Relaxed structures from a DFT study of interstitial Cl in amorphous In-Zn oxide (In:Zn = 1:5)

They can include metastable forms and reference structures, such as a clean host or a free molecule. Learned potentials proposed many of the starting structures, and made any amorphous part.

A periodic cell (ClIn12O78Zn60, charge -1), relaxed in r2SCAN:
151
Lattice="12.2446 0 0 0 12.2446 0 0 0 12.2446" pbc="T T T"
Zn 3.701 5.487 0.062
O 9.204 11.215 0.128
O 5.838 11.191 0.268
Zn 7.442 10.313 0.458
In 9.48 6.239 0.631
Zn 11.9 1.348 0.677
Zn 7.794 3.162 0.681
In 5.886 0.981 0.9
O 0.691 7.111 0.996
O 4.076 8.458 0.979
O 5.79 3.193 1.064
Zn 4.137 10.66 1.214
O 10.001 8.127 1.27
O 0.685 12.113 1.26
Zn 11.774 8.841 1.366
In 5.638 7.014 1.579
O 1.352 9.674 1.636
O 3.996 0.608 1.677
Zn 2.193 1 1.672
Zn 0.262 5.345 1.672
Zn 2.311 7.999 1.696
Cl 1.685 3.28 1.912
O 7.734 6.436 1.928
O 4.055 5.452 2.011
O 10.545 1.24 2.057
O 10.593 5.139 2.128
In 9.664 11.464 2.173
O 7.974 10.101 2.346
O 8.364 3.184 2.539
Zn 10.306 3.191 2.452
Zn 8.482 8.237 2.489
Zn 5.034 3.733 2.786
O 11.093 10.076 2.92
O 6.378 0.654 3.024
O 4.591 10.592 3.149
Zn 8.068 5.015 3.247
In 0.778 11.014 3.212
Zn 6.54 10.93 3.281
Zn 2.724 5.728 3.547
O 5.726 7.75 3.534
O 2.254 0.271 3.647
O 2.603 7.689 3.592
O 0.789 5.33 3.687
Zn 7.818 1.718 3.764
In 4.332 0.465 3.852
Zn 4.13 8.885 3.893
O 9.047 0.147 4.012
Zn 10.998 5.838 4.017
Zn 10.757 1.113 4.1
O 6.316 4.625 4.066
O 4.24 2.582 4.159
O 11.147 2.993 4.24
O 8.879 7.975 4.368
Zn 10.501 9.035 4.489
O 12.029 12.191 4.736
Zn 5.484 6.225 4.758
Zn 1.202 8.073 4.849
O 9.277 5.111 4.876
Zn 7.064 8.5 4.913
Zn 0.507 3.897 4.981
O 11.593 7.44 4.984
O 1.268 10.004 5.097
O 6.996 10.384 5.079
Zn 1.467 0.853 5.249
O 3.73 5.474 5.303
O 8.057 2.486 5.561
Zn 8.695 11.271 5.562
Zn 9.909 3.365 5.729
Zn 7.083 4.139 5.755
Zn 8.837 6.699 5.917
O 4.164 8.841 5.857
O 1.669 2.673 5.958
In 3.691 3.394 5.988
O 6.849 6.919 6.039
O 10.193 10.138 6.061
Zn 2.855 10.367 6.142
O 4.288 11.818 6.057
Zn 5.559 10.306 6.347
Zn 12.046 10.879 6.315
O 11.717 4.702 6.537
Zn 3.483 7.057 6.524
O 1.604 7.544 6.754
Zn 7.152 1.477 6.99
In 11.914 6.673 7.033
O 1.067 0.028 7.059
O 5.29 2.209 7.077
O 10.64 2.2 7.187
O 8.166 12.05 7.245
Zn 0.303 1.763 7.328
O 9.871 7.208 7.515
O 6.921 4.669 7.565
Zn 9.992 9.191 7.755
O 6.361 9.341 7.814
Zn 4.641 0.471 7.859
Zn 6.428 6.685 7.909
O 3.512 4.151 8.062
O 11.901 9.769 8.118
O 2.895 10.029 8.145
Zn 9.511 0.937 8.179
Zn 11.311 3.847 8.236
O 4.426 6.926 8.264
Zn 5.409 3.682 8.409
Zn 4.581 8.955 8.474
In 1.348 8.671 8.645
Zn 7.498 10.705 8.605
Zn 1.989 11.723 8.681
O 7.908 1.976 8.791
Zn 8.127 3.852 8.895
O 3.163 1.004 9.035
O 0.552 2.775 9.03
O 0.36 6.807 9.035
Zn 2.52 2.831 9.098
O 5.956 11.909 9.22
O 9.882 4.554 9.31
Zn 9.458 6.543 9.341
Zn 3.391 5.665 9.39
O 9.155 9.826 9.399
O 7.465 6.672 9.588
O 10.399 0.289 9.728
Zn 11.252 10.78 9.722
O 6.243 3.732 10.141
O 0.74 11.726 10.131
Zn 12.144 1.297 10.239
Zn 6.65 1.367 10.161
O 4.935 9.069 10.386
Zn 6.424 7.931 10.707
O 1.623 8.815 10.739
Zn 5.025 11.028 10.705
O 3.224 3.942 10.877
Zn 7.017 5.298 10.982
O 2.695 6.478 11.005
O 10.34 7.036 11.016
Zn 3.093 0.804 11.088
Zn 10.499 3.999 11.121
In 0.432 6.899 11.119
O 4.953 1.362 11.227
Zn 3.429 8.33 11.329
Zn 9.391 0.688 11.389
In 9.598 9.087 11.407
Zn 4.911 3.265 11.542
O 1.445 1.715 11.619
O 10.802 2.16 11.581
Zn 1.412 3.613 11.58
O 11.522 9.756 11.607
O 3.236 11.149 11.702
O 12.214 4.837 11.782
O 7.68 1.467 11.933
O 8.658 4.587 11.889
O 5.574 6.268 11.861
In 1.19 10.64 11.904
O 7.671 8.531 12.008

A periodic cell (ClIn12O78Zn60, charge -1), relaxed in HSE06:
151
Lattice="12.2446 0 0 0 12.2446 0 0 0 12.2446" pbc="T T T"
Zn 3.698 5.493 0.048
O 9.225 11.231 0.144
O 5.847 11.196 0.274
Zn 7.467 10.337 0.452
In 9.474 6.248 0.632
Zn 11.924 1.372 0.703
Zn 7.785 3.162 0.677
In 5.88 0.979 0.896
O 0.687 7.119 0.981
O 4.067 8.438 0.984
O 5.786 3.181 1.062
Zn 4.15 10.656 1.215
O 9.998 8.124 1.26
Zn 11.767 8.854 1.347
O 0.691 12.11 1.261
In 5.612 6.994 1.593
O 1.346 9.684 1.637
O 4.005 0.61 1.68
Zn 2.201 0.983 1.692
Zn 0.245 5.365 1.669
Zn 2.295 8.01 1.708
Cl 1.584 3.234 1.932
O 7.72 6.448 1.911
O 4.036 5.44 2.008
O 10.545 1.238 2.056
O 10.58 5.152 2.128
In 9.673 11.462 2.178
O 7.98 10.112 2.341
O 8.365 3.189 2.532
Zn 10.301 3.196 2.462
Zn 8.481 8.246 2.471
Zn 5.032 3.724 2.787
O 11.095 10.08 2.917
O 6.373 0.657 3.021
Zn 8.063 5.022 3.231
O 4.6 10.591 3.151
In 0.778 11.012 3.209
Zn 6.549 10.936 3.282
O 5.719 7.736 3.529
Zn 2.721 5.73 3.559
O 2.594 7.686 3.598
O 2.272 0.243 3.652
O 0.786 5.324 3.68
In 4.338 0.461 3.843
Zn 7.825 1.714 3.751
Zn 4.131 8.88 3.889
O 9.052 0.144 4.005
Zn 10.994 5.833 4.023
Zn 10.767 1.105 4.083
O 6.317 4.627 4.057
O 4.235 2.57 4.166
O 11.14 2.991 4.245
O 8.883 7.971 4.351
Zn 10.504 9.03 4.489
O 12.045 12.195 4.718
Zn 5.489 6.218 4.763
O 9.262 5.108 4.883
Zn 1.201 8.077 4.864
Zn 7.069 8.485 4.897
Zn 0.502 3.894 4.983
O 11.591 7.431 4.995
O 1.268 10.006 5.091
O 7.002 10.368 5.073
Zn 1.485 0.842 5.247
O 3.734 5.463 5.312
O 8.055 2.483 5.552
Zn 8.695 11.268 5.561
Zn 9.904 3.352 5.724
Zn 7.126 4.158 5.737
O 1.68 2.67 5.947
Zn 8.851 6.714 5.913
O 4.16 8.835 5.853
In 3.694 3.385 5.988
O 6.86 6.913 6.038
O 10.201 10.139 6.056
O 4.285 11.813 6.057
Zn 2.857 10.355 6.151
Zn 5.557 10.302 6.328
Zn 12.052 10.884 6.303
O 11.731 4.711 6.545
Zn 3.472 7.056 6.529
O 1.595 7.545 6.771
Zn 7.154 1.487 6.985
In 11.92 6.671 7.037
O 1.06 0.037 7.054
O 5.278 2.2 7.072
O 10.64 2.206 7.189
O 8.169 12.056 7.24
Zn 0.306 1.775 7.319
O 9.887 7.211 7.517
O 6.925 4.661 7.554
Zn 10.017 9.193 7.757
O 6.349 9.355 7.809
Zn 4.632 0.465 7.862
Zn 6.426 6.668 7.907
O 3.516 4.138 8.067
O 11.909 9.791 8.125
Zn 9.504 0.948 8.188
Zn 11.305 3.845 8.235
O 2.88 10.016 8.151
O 4.429 6.92 8.258
Zn 5.42 3.672 8.394
Zn 4.581 8.95 8.474
Zn 7.498 10.707 8.591
In 1.329 8.68 8.657
Zn 1.968 11.719 8.677
O 7.893 1.977 8.788
Zn 8.115 3.85 8.906
O 3.154 0.993 9.037
O 0.553 2.775 9.024
O 0.342 6.83 9.039
Zn 2.518 2.821 9.094
O 5.954 11.903 9.224
O 9.877 4.547 9.313
Zn 9.458 6.536 9.344
Zn 3.395 5.663 9.383
O 9.173 9.834 9.397
O 7.463 6.669 9.59
O 10.399 0.311 9.735
Zn 11.244 10.8 9.73
O 6.247 3.751 10.134
O 0.74 11.728 10.146
Zn 6.656 1.34 10.166
Zn 12.147 1.305 10.25
O 4.931 9.062 10.385
Zn 6.428 7.935 10.717
O 1.609 8.816 10.742
Zn 5.029 11.018 10.716
O 3.232 3.954 10.908
Zn 7.012 5.31 10.992
O 2.689 6.484 10.986
O 10.339 7.034 11.022
Zn 3.089 0.789 11.086
Zn 10.501 4.008 11.129
In 0.442 6.895 11.115
O 4.952 1.349 11.228
Zn 3.421 8.336 11.329
Zn 9.409 0.702 11.414
In 9.61 9.082 11.394
Zn 4.926 3.246 11.524
O 1.453 1.718 11.617
O 10.817 2.171 11.598
Zn 1.417 3.612 11.591
O 11.516 9.768 11.616
O 3.23 11.139 11.712
O 12.223 4.847 11.779
O 7.675 1.462 11.936
O 8.658 4.6 11.9
O 5.573 6.275 11.878
In 1.187 10.642 11.907
O 7.69 8.567 11.979
